Relaxed structures: amorphous Si76B24 oxynitride with 18% N

A learned potential made each cell by melting and quenching, and DFT then relaxed it at 0 K.

A cell of the glass, with its volume free (B9N11O51Si27), relaxed in r2SCAN+rVV10:
98
Lattice="10.8493 0 0 0 10.8493 0 0 0 10.8493" pbc="T T T"
O 6.185 5.326 0.038
O 6.176 8.139 0.106
Si 7.778 8.261 0.246
O 1.366 1.461 0.432
Si 4.613 8.11 0.426
B 5.749 4.117 0.483
N 10.23 4.632 0.459
Si 5.918 1.97 0.624
O 10.776 7.435 0.639
O 1.682 5.323 0.69
O 8.294 6.766 0.691
O 1.257 9.634 0.74
O 4.15 6.607 0.886
O 5.333 0.512 0.965
B 0.766 4.345 0.993
Si 9.765 6.219 1.078
O 8.115 9.431 1.304
N 6.21 3.381 1.631
Si 2.801 6.084 1.612
Si 0.78 8.385 1.649
B 4.314 10.675 1.559
B 1.114 1.85 1.713
N 4.257 9.243 1.658
N 1.116 3.287 1.983
O 3.321 0.621 2.05
N 2.13 7.52 2.238
N 1.042 0.769 2.731
O 3.183 4.938 2.697
O 9.877 6.345 2.716
B 2.318 0.13 2.843
Si 3.32 8.555 2.928
Si 8.039 9.769 2.892
N 10.809 8.955 3.068
Si 6.683 3.312 3.249
O 9.143 0.069 3.254
Si 2.1 3.879 3.298
O 7.053 1.723 3.394
O 6.581 10.273 3.397
O 2.565 9.846 3.609
Si 10.722 10.666 3.57
B 6.191 0.698 3.658
Si 9.778 7.685 3.666
O 8.293 8.362 3.675
O 4.261 7.583 3.825
O 7.951 4.088 3.912
O 4.926 0.975 4.106
O 2.897 2.682 4.085
O 5.352 3.62 4.128
O 1.222 4.719 4.387
Si 4.388 2.431 4.657
O 0.205 0.337 5.104
O 10.113 7.213 5.143
O 9.574 2.419 5.307
Si 8.5 3.619 5.389
Si 4.333 7.544 5.443
O 5.153 8.893 5.757
O 2.758 7.57 5.882
Si 0.021 1.714 5.975
Si 1.456 4.537 5.998
O 7.242 2.907 6.13
O 9.166 4.899 6.149
O 1.006 2.997 6.234
O 4.983 6.239 6.209
O 4.643 2.317 6.258
O 3.049 4.525 6.289
Si 9.97 6.299 6.458
O 6.313 0.349 6.627
Si 6.134 1.954 6.835
N 0.772 5.921 6.883
Si 5.732 9.721 7.013
Si 4.093 5.316 7.247
Si 2.029 7.118 7.278
O 0.047 1.138 7.478
O 9.205 7.234 7.524
O 6.998 8.885 7.545
O 4.409 9.877 7.97
O 3.162 6.309 8.131
O 1.901 8.534 8.096
O 4.766 4.327 8.307
Si 7.875 7.754 8.314
N 6.206 2.38 8.473
O 8.633 1.348 8.555
N 6.939 6.423 8.682
Si 3.124 9.373 8.832
Si 10.212 1.366 8.894
B 5.256 3.292 9.042
Si 7.631 2.268 9.398
O 2.442 10.685 9.508
O 8.411 8.555 9.647
O 10.518 2.792 9.679
O 10.642 0.118 9.818
B 6.58 5.859 9.771
O 8.355 3.697 9.855
O 3.74 8.431 9.974
B 9.681 3.731 10.285
N 5.089 3.156 10.473
Si 1.223 0.014 10.559
O 7.325 1.526 10.801

A cell of the glass, with its volume free (B9N11O51Si27), relaxed in r2SCAN+rVV10:
98
Lattice="11.3747 0 0 0 11.3747 0 0 0 11.3747" pbc="T T T"
Si 9.804 0.895 0.049
O 1.811 2.177 0.01
O 2.878 11.192 0.347
O 5.832 1.91 0.462
O 10.568 1.953 0.942
Si 4.282 10.529 0.866
O 9.581 10.958 0.986
Si 1.95 6.007 1.052
O 2.493 4.481 1.158
O 4.125 8.989 1.231
Si 2.226 2.942 1.402
O 3.161 6.906 1.718
N 0.484 6.252 1.779
B 0.358 7.553 1.849
N 0.403 8.879 1.83
Si 5.092 1.726 1.909
O 3.574 2.227 1.921
O 7.451 9.622 2.035
N 5.07 0.011 2.189
B 3.634 8.081 2.157
Si 8.765 10.531 2.302
O 0.542 0.155 2.401
Si 11.254 1.629 2.407
O 1.062 2.701 2.532
Si 0.34 10.029 2.935
Si 6.434 10.651 2.915
N 7.835 0.399 3.048
O 5.87 2.603 3
O 8.21 2.893 3.236
B 8.623 1.599 3.277
B 6.945 3.397 3.253
O 10.002 1.464 3.42
O 9.886 9.917 3.449
O 3.702 8.401 3.508
O 6.791 4.69 3.682
O 5.964 9.646 4.099
O 1.115 9.992 4.352
Si 4.549 9.07 4.703
O 8.519 7.927 4.774
Si 9.309 9.331 4.988
Si 6.396 4.768 5.254
O 0.091 3.734 5.4
O 4.801 5.006 5.408
O 3.944 10.417 5.422
O 8.262 10.456 5.42
N 6.782 3.173 5.892
Si 0.899 9.494 5.864
B 5.791 2.11 6.017
O 4.462 2.465 5.957
O 7.217 5.959 5.981
O 4.694 8.025 5.952
N 10.629 9.071 6.005
O 8.62 1.591 6.117
B 8.174 2.883 6.147
Si 8.509 6.881 6.051
O 1.674 8.079 6.208
N 6.092 0.704 6.269
N 10.13 6.248 6.288
Si 7.757 0.242 6.418
O 9.01 3.911 6.397
Si 4.068 3.975 6.426
O 2.489 4.134 6.447
Si 10.467 4.594 6.428
Si 1.084 3.388 6.678
Si 4.733 11.076 6.712
O 1.276 10.624 6.961
O 1.341 1.852 7.073
Si 10.4 7.768 7.147
O 8.748 7.872 7.384
O 3.571 0.465 7.523
Si 4.654 8.353 7.581
O 5.346 9.851 7.63
Si 1.968 0.502 7.714
O 0.078 4.206 7.713
Si 1.81 7.714 7.815
O 4.755 4.244 7.865
O 8.184 11.085 7.867
O 3.117 8.627 8.177
O 0.209 7.917 8.255
O 2.207 6.272 8.423
N 5.34 7.067 8.434
Si 4.966 5.437 8.925
O 1.7 0.479 9.329
Si 8.046 0.256 9.371
O 6.625 1.076 9.426
B 6.448 6.872 9.427
O 6.396 5.482 9.717
B 2.549 5.976 9.755
N 9.315 1.145 9.944
O 4.007 1.529 10.031
O 3.724 5.313 9.96
N 7.243 7.806 10.043
B 7.519 9.039 10.139
O 7.899 10.266 10.292
Si 5.462 1.011 10.521
Si 2.576 0.984 10.603
O 1.805 6.36 10.804
O 5.286 10.816 10.98

A cell of the glass, with its volume free (B8N12O52Si29), relaxed in r2SCAN+rVV10:
101
Lattice="11.4693 0 0 0 11.4693 0 0 0 11.4693" pbc="T T T"
O 10.497 2.763 0.038
O 1.071 8.141 0.201
O 7.657 9.693 0.419
Si 11.047 7.41 0.468
B 11.134 11.156 0.618
Si 3.706 4.843 0.678
Si 9.11 2.32 0.769
Si 6.115 9.437 0.81
O 5.881 7.853 0.896
O 10.199 10.219 0.859
O 5.133 5.404 1.135
O 8.36 3.6 1.396
Si 1.47 1.347 1.55
O 0.587 11.467 1.576
Si 6.074 6.525 1.808
O 7.594 6.024 1.86
O 9.462 1.354 2.044
N 2.684 4.636 1.999
O 10.809 7.262 2.045
O 0.63 2.564 2.273
O 5.802 10.091 2.256
O 2.817 1.108 2.399
Si 8.208 4.708 2.651
B 2.237 5.73 2.848
O 7.319 1.056 2.939
Si 1.461 3.795 2.871
B 8.623 1.486 3.119
O 9.736 5.129 3.097
O 4.91 2.24 3.27
N 0.899 5.33 3.311
Si 10.908 6.189 3.261
O 5.601 6.858 3.338
B 4.997 10.232 3.315
O 3.014 6.712 3.356
O 3.821 9.504 3.501
Si 3.381 1.946 3.681
Si 6.059 1.278 3.93
N 7.325 4.263 3.966
O 2.356 3.129 4.077
N 9.064 2.142 4.347
Si 4.364 6.524 4.294
N 5.238 11.248 4.309
O 10.93 7.098 4.606
O 1.645 8.768 4.866
Si 3.224 8.95 4.894
Si 7.732 3.13 5.055
O 4.383 5.147 5.097
N 3.291 1.06 5.15
B 4.115 11.406 5.174
O 6.554 1.959 5.294
O 4.128 7.729 5.398
O 11.344 0.467 5.468
Si 9.906 1.313 5.51
Si 0.333 8.034 5.556
O 9.075 11.359 5.889
O 10.826 9.251 5.965
O 3.665 10.247 6.026
Si 10.531 10.759 6.328
Si 2.852 1.929 6.565
O 3.934 3.105 6.681
Si 4.327 4.69 6.679
N 7.935 3.437 6.845
O 9.958 2.217 6.858
O 1.409 2.602 6.853
N 0.841 7.357 7.014
B 6.836 4.163 7.25
O 3.1 5.583 7.304
B 8.775 2.437 7.521
N 5.786 4.881 7.452
O 2.948 0.703 7.651
Si 3.227 10.605 7.698
Si 1.693 6.114 7.875
O 10.679 11.023 7.917
O 1.959 9.689 7.977
O 0.82 4.784 8.232
Si 1.21 3.221 8.342
Si 0.969 8.436 8.388
O 8.468 1.674 8.61
O 4.451 10.391 8.705
B 10.303 10.204 8.942
O 11.103 9.057 9.09
O 0.107 2.39 9.17
O 2.612 3.011 9.172
N 1.773 7.192 9.233
O 6.603 0.163 9.589
Si 8.174 0.558 9.759
N 9.134 10.486 9.772
Si 5.097 11.224 9.977
O 4.144 1.039 10.305
Si 3.146 2.313 10.549
Si 0.13 1.903 10.695
O 11.155 0.34 10.862
Si 1.602 6.782 10.853
O 8.307 1.379 11.165
O 0.155 6.018 11.222
O 2.937 5.966 11.235
O 9.721 8.04 11.219
O 5.142 10.178 11.214
Si 9.135 9.57 11.269
N 1.712 1.894 11.405
O 3.959 3.453 11.357

A cell of the glass, with its volume free (B9N11O51Si27), relaxed in r2SCAN+rVV10:
98
Lattice="11.0226 0 0 0 11.0226 0 0 0 11.0226" pbc="T T T"
O 8.976 4.069 0.035
O 3.457 8.293 0.02
O 6.033 7.915 0.091
O 9.818 8.391 0.11
Si 1.708 2.826 0.351
O 2.829 4.014 0.426
Si 9.832 2.847 0.614
B 3.593 4.993 0.701
Si 4.636 7.529 0.773
O 0.321 3.388 0.909
N 4.935 0.56 0.953
N 4.406 5.936 0.981
Si 3.189 0.343 1.128
O 2.301 1.681 1.332
O 1.021 8.04 1.508
Si 10.501 8.581 1.522
B 5.433 1.38 2.078
O 9.256 2.448 2.055
O 0.016 10.14 2.11
O 6.741 1.679 2.241
O 4.838 8.307 2.35
N 3.031 10.066 2.269
Si 1.647 9.103 2.63
N 9.392 8.525 2.81
B 4.291 9.652 2.843
Si 8.177 1.698 2.943
O 4.503 1.91 2.971
O 7.309 7.246 2.951
O 8.627 0.149 3.119
Si 9.809 10.12 3.327
Si 5.816 7.455 3.503
B 8.554 7.544 3.481
O 4.969 6.119 3.634
O 5.061 10.269 3.71
N 1.472 8.568 4.139
B 4.11 2.429 4.187
O 8.177 2.48 4.37
O 3.932 3.795 4.351
O 8.992 6.974 4.629
O 10.468 10.336 4.747
O 6.381 4.333 4.818
Si 4.911 5.003 4.786
O 5.855 8.313 4.828
O 1.866 0.074 5.022
O 6.535 0.361 5.243
Si 0.946 9.745 5.164
O 3.888 1.655 5.292
Si 7.642 3.569 5.448
Si 5.623 9.874 5.36
O 8.722 4.684 5.844
Si 3.123 0.387 5.971
B 6.847 1.305 6.012
O 4.523 5.841 6.134
Si 8.858 6.288 6.105
O 4.211 10.212 6.072
N 7.105 2.432 6.698
O 6.54 9.556 6.736
O 7.566 7.017 6.832
O 9.135 9.034 6.829
N 0.77 9.291 6.806
N 10.23 6.602 7.121
N 1.987 2.97 7.205
Si 10.507 8.316 7.345
Si 7.651 8.599 7.341
O 2.473 0.355 7.469
O 6.217 4.662 7.556
Si 5.004 5.715 7.695
O 4.719 2.523 7.947
Si 3.375 3.409 7.851
Si 6.273 3.123 8.145
Si 1.488 10.224 8.059
O 10.471 2.046 8.251
Si 0.831 2.951 8.396
O 3.754 4.895 8.399
O 8.882 4.709 8.516
Si 10.256 5.543 8.52
O 5.409 6.99 8.614
O 0.428 4.502 8.685
O 2.504 9.174 8.797
O 10.633 8.515 8.95
N 7.52 8.717 9.076
O 0.413 10.899 9.078
O 8.772 10.879 9.076
Si 10.11 0.798 9.271
N 6.916 3.115 9.63
B 7.747 10.104 9.632
Si 6.631 7.352 9.709
O 1.592 2.451 9.816
Si 7.931 4.411 9.838
O 10.293 6.416 9.911
O 4.848 10.222 9.891
B 10.252 7.756 9.987
O 7.345 5.955 10.089
Si 3.363 9.582 10.068
O 6.993 10.711 10.647
O 9.959 1.488 10.743
O 2.53 10.747 10.815
B 5.636 10.862 10.843

A cell of the glass, with its volume free (B9N11O51Si27), relaxed in r2SCAN+rVV10:
98
Lattice="11.5628 0 0 0 11.5628 0 0 0 11.5628" pbc="T T T"
O 9.318 4.347 0.078
O 6.695 4.051 0.319
O 0.252 8.871 0.946
O 7.517 1.607 1.035
Si 6.695 0.202 1.26
N 3.697 2.724 1.255
Si 1.49 7.907 1.33
Si 7.23 3.082 1.572
Si 2.092 3.221 1.642
Si 9.577 4.579 1.615
O 11.155 4.335 1.902
O 0.821 6.575 1.906
O 5.295 0.751 1.951
O 0.394 11.18 1.964
O 1.241 1.954 2.104
O 9.645 9.822 2.174
Si 11.227 9.778 2.158
O 8.561 3.597 2.338
N 9.574 6.134 2.351
O 7.269 10.796 2.423
Si 4.731 2.187 2.519
O 2.494 8.488 2.452
Si 11.242 5.816 2.701
N 6.089 3.225 2.791
O 7.722 8.151 2.777
O 1.931 4.255 2.906
Si 0.531 0.852 2.975
Si 8.251 9.677 2.984
O 10.565 1.243 3.379
Si 8.364 6.791 3.39
O 7.111 5.748 3.458
O 0.235 9.156 3.569
Si 1.832 8.889 3.892
O 3.998 2.264 4.021
Si 6.386 4.408 4.027
B 10.5 2.262 4.28
Si 1.075 4.205 4.339
N 11.534 5.557 4.334
O 1.316 0.56 4.356
O 2.583 10.161 4.507
O 0.086 2.954 4.555
O 4.901 4.67 4.624
O 8.468 9.806 4.591
O 9.338 2.512 4.886
N 9.187 7.188 4.896
O 1.828 7.716 4.978
Si 3.915 3.488 5.145
B 1.937 11.207 5.137
O 7.266 3.943 5.308
N 2.311 4.055 5.448
Si 10.412 6.117 5.55
Si 8.624 8.647 5.722
Si 8.674 3.505 5.958
O 9.65 4.812 6.22
Si 1.294 7.665 6.51
O 1.903 11.304 6.488
O 11.375 6.952 6.583
O 7.271 8.373 6.658
B 2.641 3.922 6.834
N 3.974 3.376 6.903
O 9.439 9.19 7.055
O 8.409 2.57 7.241
O 2.372 6.659 7.17
O 1.366 9.101 7.234
B 1.924 10.355 7.501
O 1.998 4.442 7.946
Si 8.142 8.744 8.04
B 2.396 5.739 8.141
O 4.027 1.172 8.218
Si 4.564 2.672 8.369
O 6.165 2.916 8.471
Si 7.597 2.179 8.597
O 2.402 10.686 8.721
O 8.627 7.397 8.777
O 7.337 0.669 9.04
O 7.56 9.73 9.138
B 8.563 6.186 9.344
Si 3.688 11.561 9.33
N 9.885 5.438 9.396
O 2.763 6.139 9.408
O 0.225 7.228 9.543
N 4.991 10.638 9.578
O 8.603 2.842 9.706
B 11.085 6.055 9.72
O 4.018 3.238 9.842
Si 6.575 10.914 9.767
N 7.439 5.589 9.939
Si 9.707 3.885 10.15
O 11.198 3.196 10.264
Si 1.596 6.68 10.317
O 3.094 0.939 10.625
O 0.532 5.325 10.61
B 0.677 3.869 10.8
B 7.056 4.823 10.892
Si 3.251 2.488 11.094
O 6.861 11.028 11.413
N 1.808 3.439 11.498
O 2.226 7.475 11.526

A cell of the glass, with its volume free (B8N12O52Si29), relaxed in r2SCAN+rVV10:
101
Lattice="11.2282 0 0 0 11.2282 0 0 0 11.2282" pbc="T T T"
O 2.357 5.239 0.127
O 0.806 7.489 0.085
N 6.321 2.871 0.287
Si 7.363 10.492 0.251
Si 4.754 9.503 0.43
Si 6.209 4.563 0.636
O 11.118 5.293 1.042
Si 9.57 0.634 1.175
O 8.834 2.073 1.156
O 4.762 5.021 1.161
N 6.204 9.775 1.286
Si 3.236 5.327 1.495
O 3.489 9.351 1.451
Si 7.384 2.648 1.625
N 8.505 10.608 1.564
N 7.338 4.339 1.918
O 10.857 0.85 2.094
O 3.033 6.813 2.058
O 2.691 4.258 2.578
Si 10.927 5.7 2.604
Si 7.348 9.774 2.611
Si 3.338 8.273 2.657
O 6.756 1.789 2.839
O 0.236 7.184 2.882
O 9.38 5.791 2.951
O 2.014 0.502 3.137
O 11.123 9.787 3.179
Si 0.42 0.078 3.252
Si 8.055 4.957 3.308
O 7.759 8.362 3.322
B 1.702 3.953 3.466
O 0.508 4.625 3.516
O 4.657 8.202 3.569
O 2.153 8.713 3.659
Si 0.575 8.447 3.786
O 6.959 10.654 3.903
O 7.047 5.954 4.087
Si 6.686 0.975 4.239
O 8.604 3.697 4.176
O 1.928 2.947 4.361
Si 1.84 1.36 4.566
Si 7.381 7.451 4.642
O 0.29 0.777 4.733
O 5.23 1.065 4.912
Si 4.608 8.311 5.22
O 7.826 1.494 5.26
O 0.096 8.264 5.311
O 6.171 8.021 5.545
O 4.232 9.857 5.516
Si 8.622 2.868 5.566
O 2.801 0.854 5.723
O 8.584 7.265 5.721
Si 4.272 0.189 5.902
N 3.571 7.197 5.91
O 10.082 2.518 6.161
O 7.831 3.776 6.625
B 2.565 6.745 6.554
Si 0.321 7.947 6.866
N 1.335 6.524 7.136
O 4.684 0.38 7.417
Si 8.552 7.2 7.361
Si 10.875 2.99 7.509
B 7.206 4.52 7.539
O 1.091 9.207 7.512
N 1.302 2.824 7.606
O 10.498 4.566 7.555
N 10.26 7.209 7.754
B 2.557 2.887 7.876
O 7.986 8.614 7.895
N 7.513 5.926 7.962
O 3.821 3.073 8.116
Si 0.045 5.849 8.095
N 6.048 4.098 8.326
O 0.241 0.201 8.425
O 4.408 8.944 8.351
O 8.848 11.095 8.432
B 5.141 3.009 8.601
Si 1.413 10.338 8.609
O 6.289 10.504 8.657
Si 4.596 10.565 8.736
O 2.858 10.903 8.738
O 10.049 2.273 8.77
Si 7.734 9.929 8.766
O 4.747 6.41 8.932
Si 10.067 0.695 9.056
Si 6.178 5.649 9.062
O 5.458 1.963 9.42
Si 4.138 7.816 9.446
O 0.419 5.524 9.63
O 2.521 7.835 9.743
N 0.933 9.652 10.228
O 7.986 9.533 10.337
B 1.472 8.306 10.472
O 4.561 10.597 10.477
B 6.232 1.84 10.554
O 6.614 5.54 10.631
B 11.199 10.464 10.684
N 10.28 0.225 10.796
O 6.981 0.699 10.823
O 4.862 8.066 10.878
Si 0.876 5.857 11.128
